Relaxed structures: Cc Cu2SiSe3(010) on Pnma YF3(010)

2 cells of Cu2SiSe3(010) on 3 of YF3(010), with [101] along [101]; the film is strained by +1.1% and −2.4% in the plane and +0.5% along its normal. The learned potential PET-MAD placed the film on the substrate, for up to three pairs of terminations. DFT then relaxed up to 6 Å on each side of the interface, with the rest of the substrate held and the rest of the film rigid, and the same atoms of each slab alone.

The interface (32 Cu, 108 F, 48 Se, 16 Si and 36 Y atoms), relaxed in r2SCAN+rVV10:
240
Lattice="4.3396 6.3697 0 -8.6792 6.3697 0 0 0 57.6" pbc="T T F"
F -0.599 1.006 6.953
F -1.571 4.191 6.953
F 2.769 4.191 6.953
F -4.939 7.376 6.953
F -0.599 7.376 6.953
F -1.571 10.561 6.953
Y -1.828 2.375 8.222
F -3.891 3.318 8.178
F 0.448 3.318 8.178
Y -4.68 5.559 8.221
Y -0.341 5.559 8.221
F -6.954 6.501 8.178
F -2.614 6.501 8.178
F 1.725 6.501 8.178
Y -6.168 8.745 8.222
Y -1.828 8.745 8.222
F -3.891 9.688 8.178
Y -4.68 11.929 8.221
F -0.55 1.052 9.538
F -1.62 4.237 9.539
F 2.72 4.237 9.539
F -4.889 7.422 9.538
F -0.55 7.422 9.538
F -1.62 10.607 9.539
F -2.689 2.14 10.373
F -3.819 5.327 10.373
F 0.52 5.327 10.373
F -7.028 8.51 10.373
F -2.689 8.51 10.373
F -3.819 11.697 10.373
Y 0.273 0.836 11.665
F -0.369 3.051 11.674
Y -2.446 4.021 11.665
Y 1.893 4.021 11.665
F -6.138 6.234 11.674
F -1.799 6.234 11.674
F 2.541 6.234 11.674
Y -4.067 7.206 11.665
Y 0.272 7.206 11.665
F -4.709 9.421 11.674
F -0.369 9.421 11.674
Y -2.447 10.391 11.665
F -2.68 2.127 12.953
F -3.829 5.311 12.953
F 0.511 5.311 12.953
F -7.02 8.496 12.953
F -2.68 8.496 12.953
F -3.829 11.681 12.953
F -0.511 1.058 13.815
F -1.659 4.243 13.815
F 2.68 4.243 13.815
F -4.85 7.428 13.815
F -0.511 7.428 13.815
F -1.659 10.613 13.815
Y -1.898 2.351 15.093
F -3.97 3.319 15.093
F 0.369 3.319 15.093
Y -4.611 5.535 15.093
Y -0.272 5.535 15.093
F -6.879 6.504 15.093
F -2.539 6.504 15.093
F 1.801 6.504 15.093
Y -6.238 8.72 15.093
Y -1.898 8.72 15.093
F -3.97 9.689 15.093
Y -4.611 11.905 15.093
F -0.511 1.058 16.37
F -1.659 4.243 16.37
F 2.68 4.243 16.37
F -4.85 7.428 16.37
F -0.511 7.428 16.37
F -1.659 10.613 16.37
F -2.68 2.127 17.233
F -3.829 5.311 17.233
F 0.511 5.311 17.233
F -7.02 8.496 17.233
F -2.68 8.496 17.233
F -3.829 11.681 17.233
Y 0.272 0.834 18.511
F -0.369 3.051 18.511
Y -2.441 4.019 18.511
Y 1.898 4.019 18.511
F -6.14 6.235 18.511
F -1.801 6.235 18.511
F 2.539 6.235 18.511
Y -4.068 7.204 18.511
Y 0.272 7.204 18.511
F -4.709 9.42 18.511
F -0.369 9.42 18.511
Y -2.441 10.389 18.511
F -2.68 2.127 19.788
F -3.829 5.311 19.788
F 0.511 5.311 19.788
F -7.02 8.496 19.788
F -2.68 8.496 19.788
F -3.829 11.681 19.788
F -0.511 1.058 20.651
F -1.659 4.243 20.651
F 2.68 4.243 20.651
F -4.85 7.428 20.651
F -0.511 7.428 20.651
F -1.659 10.613 20.651
F -3.961 3.316 21.935
F 0.356 3.317 21.911
Y -4.618 5.544 21.931
Y -0.292 5.531 21.912
F -6.871 6.501 21.921
F -2.539 6.507 21.926
F 1.78 6.521 21.921
Y -6.237 8.724 21.917
Y -1.89 8.724 21.924
F -3.952 9.7 21.914
Y -4.608 11.913 21.929
Y -1.902 2.345 21.963
F -0.559 1.035 23.237
F -1.673 4.223 23.232
F 2.702 4.237 23.19
F -4.857 7.44 23.206
F -0.507 7.421 23.227
F -1.602 10.583 23.255
F -3.804 5.334 24.048
F 0.536 5.283 23.989
F -7.092 8.523 24.012
F -2.684 8.508 24.029
F -3.789 11.677 24.026
F -2.743 2.134 24.219
Y 1.905 4.001 25.306
F -1.757 6.231 25.332
F -6.095 6.258 25.347
F -4.72 9.429 25.343
Y 0.308 0.831 25.401
F -0.603 2.93 25.401
Y -2.495 4.096 25.404
F 2.503 6.277 25.401
Y 0.267 7.084 25.36
Y -4.047 7.226 25.354
Y -2.461 10.367 25.371
F -0.251 9.38 25.641
F 0.471 5.161 26.449
F -2.647 8.486 26.525
F -7.099 8.64 26.522
F -3.773 11.698 26.513
F -3.81 5.452 26.587
F -0.837 1.062 27.551
Se -1.783 3.876 28.467
Se 0.495 7.289 28.548
Se -6.182 6.73 28.627
Se -4.367 9.967 28.677
Si -1.699 1.642 28.838
Cu 0.12 5.056 29.261
Cu -2.457 10.994 29.504
Si -4.604 7.95 29.622
Cu -2.79 4.586 30.523
Cu -6.951 7.942 30.528
Se -2.86 6.959 30.618
Cu -0.619 7.799 30.647
Cu -4.867 11.236 30.645
Se -0.62 0.855 30.659
Se -5.039 3.804 30.831
Se 1.53 3.98 30.817
Se -1.835 3.904 32.634
Cu -3.888 7.873 32.566
Cu -1.736 1.531 32.65
Si 0.322 4.517 32.658
Se -6.121 6.906 32.724
Se 0.399 6.927 32.689
Se -3.984 10.258 32.667
Si -1.82 10.858 32.656
Se -0.722 0.699 34.639
Se -5.024 3.746 34.57
Se 1.486 3.746 34.57
Se -2.892 7.069 34.639
Si -7.261 7.711 34.637
Si -0.752 7.711 34.637
Cu -2.789 4.687 34.671
Cu -4.958 11.056 34.671
Cu -6.097 4.673 36.515
Cu 0.413 4.673 36.515
Se -6.155 7.047 36.486
Se 0.354 7.047 36.486
Cu -1.758 1.486 36.646
Cu -3.928 7.855 36.646
Se -1.815 3.862 36.677
Se -3.985 10.231 36.677
Se -5.064 3.885 38.523
Se 1.445 3.884 38.523
Si -2.924 4.526 38.525
Cu -7.128 7.874 38.491
Cu -0.619 7.874 38.491
Si -5.094 10.896 38.525
Se -0.682 0.561 38.591
Se -2.852 6.931 38.591
Se -1.769 3.746 40.44
Se -3.939 10.116 40.44
Cu -6.043 4.687 40.541
Cu 0.466 4.687 40.541
Se -6.146 7.069 40.509
Se 0.363 7.069 40.509
Si -4.007 7.711 40.507
Si 2.503 7.711 40.507
Se -0.731 0.677 42.355
Cu -2.842 4.673 42.385
Se -2.901 7.047 42.355
Cu -5.012 11.042 42.385
Se -5.07 3.862 42.547
Se 1.439 3.862 42.547
Cu -7.183 7.855 42.516
Cu -0.673 7.855 42.516
Cu -1.704 1.504 44.361
Se -1.809 3.885 44.392
Si 0.331 4.526 44.395
Cu -3.874 7.874 44.361
Se -3.979 10.254 44.392
Si -1.839 10.896 44.395
Se -6.107 6.931 44.461
Se 0.403 6.931 44.461
Se -5.029 3.743 46.315
Se 1.48 3.743 46.315
Se -0.715 0.713 46.369
Cu -2.775 4.701 46.416
Se -2.885 7.083 46.369
Si -7.238 7.703 46.387
Si -0.728 7.703 46.387
Cu -4.945 11.07 46.416
Se -6.118 7.043 48.209
Se 0.391 7.043 48.209
Se -1.837 3.836 48.431
Cu -6.042 4.618 48.371
Cu 0.468 4.618 48.371
Se -4.007 10.206 48.431
Cu -1.624 1.392 48.491
Cu -3.794 7.761 48.491
Cu 0.955 1.728 49.569
Cu -1.215 8.098 49.569
Si -3.299 4.899 49.742
Si 3.211 4.899 49.742
Se -5.122 3.886 50.474
Se 1.387 3.886 50.474
Se -2.987 6.923 50.595
Se 3.522 6.923 50.595

The strained slab of Cc Cu2SiSe3(010) alone (32 Cu, 48 Se and 16 Si atoms), relaxed in r2SCAN+rVV10:
96
Lattice="4.3396 6.3697 0 -8.6792 6.3697 0 0 0 35.84" pbc="T T F"
Se -1.853 3.839 6.824
Se -6.285 6.887 6.872
Se -4.262 10.029 6.904
Se 0.339 7.179 7.018
Si -2.169 1.842 7.763
Cu -0.076 5.003 7.828
Si -4.606 8.013 7.817
Cu -2.419 11.141 7.824
Cu -2.784 4.492 8.92
Cu -6.972 7.943 8.882
Se -0.641 0.777 9.021
Se -3.008 6.944 8.997
Cu -4.871 11.115 8.966
Cu -0.754 7.79 9.076
Se -5.108 3.825 9.219
Se 1.504 3.954 9.229
Cu -1.747 1.501 11.016
Cu -3.911 7.88 11.003
Se -1.849 3.892 11.064
Si 0.311 4.514 11.063
Se -6.156 6.929 11.115
Se 0.354 6.928 11.1
Se -4.015 10.264 11.062
Si -1.858 10.883 11.06
Se -0.753 0.704 13.045
Se -5.055 3.751 12.976
Se 1.454 3.751 12.976
Se -2.923 7.073 13.045
Si -7.293 7.716 13.043
Si -0.784 7.716 13.043
Cu -2.82 4.691 13.077
Cu -4.99 11.061 13.077
Cu -6.128 4.677 14.921
Cu 0.381 4.677 14.921
Se -6.187 7.051 14.892
Se 0.323 7.051 14.892
Cu -1.79 1.49 15.052
Se -1.847 3.866 15.083
Cu -3.96 7.86 15.052
Se -4.017 10.236 15.083
Se -5.096 3.889 16.929
Se 1.414 3.889 16.929
Si -2.956 4.53 16.931
Cu -7.16 7.878 16.897
Cu -0.651 7.878 16.897
Si -5.125 10.9 16.931
Se -0.714 0.566 16.997
Se -2.883 6.935 16.997
Se -1.801 3.751 18.846
Se -3.971 10.121 18.846
Cu -6.075 4.691 18.947
Cu 0.435 4.691 18.947
Se -6.178 7.073 18.915
Se 0.331 7.073 18.915
Si -4.038 7.716 18.913
Si 2.471 7.716 18.913
Se -0.762 0.681 20.762
Cu -2.874 4.677 20.791
Se -2.932 7.051 20.762
Cu -5.043 11.047 20.791
Cu -7.214 7.86 20.922
Cu -0.705 7.86 20.922
Se -5.102 3.866 20.953
Se 1.408 3.866 20.953
Cu -1.736 1.508 22.767
Se -1.841 3.889 22.799
Si 0.299 4.53 22.801
Cu -3.905 7.878 22.767
Se -4.011 10.259 22.799
Si -1.871 10.9 22.801
Se -6.138 6.935 22.867
Se 0.371 6.935 22.867
Se -5.061 3.748 24.721
Se 1.448 3.748 24.721
Se -0.747 0.718 24.775
Cu -2.807 4.705 24.823
Se -2.917 7.087 24.775
Si -7.27 7.707 24.793
Si -0.76 7.707 24.793
Cu -4.976 11.075 24.823
Se -6.15 7.047 26.616
Se 0.36 7.047 26.616
Se -1.869 3.84 26.837
Cu -6.073 4.622 26.777
Cu 0.436 4.622 26.777
Se -4.039 10.21 26.837
Cu -1.655 1.396 26.897
Cu -3.825 7.766 26.897
Cu 0.923 1.733 27.975
Cu -1.247 8.102 27.975
Si -3.33 4.903 28.148
Si 3.179 4.903 28.148
Se -5.154 3.891 28.88
Se 1.355 3.891 28.88
Se -3.019 6.927 29.001
Se 3.491 6.927 29.001
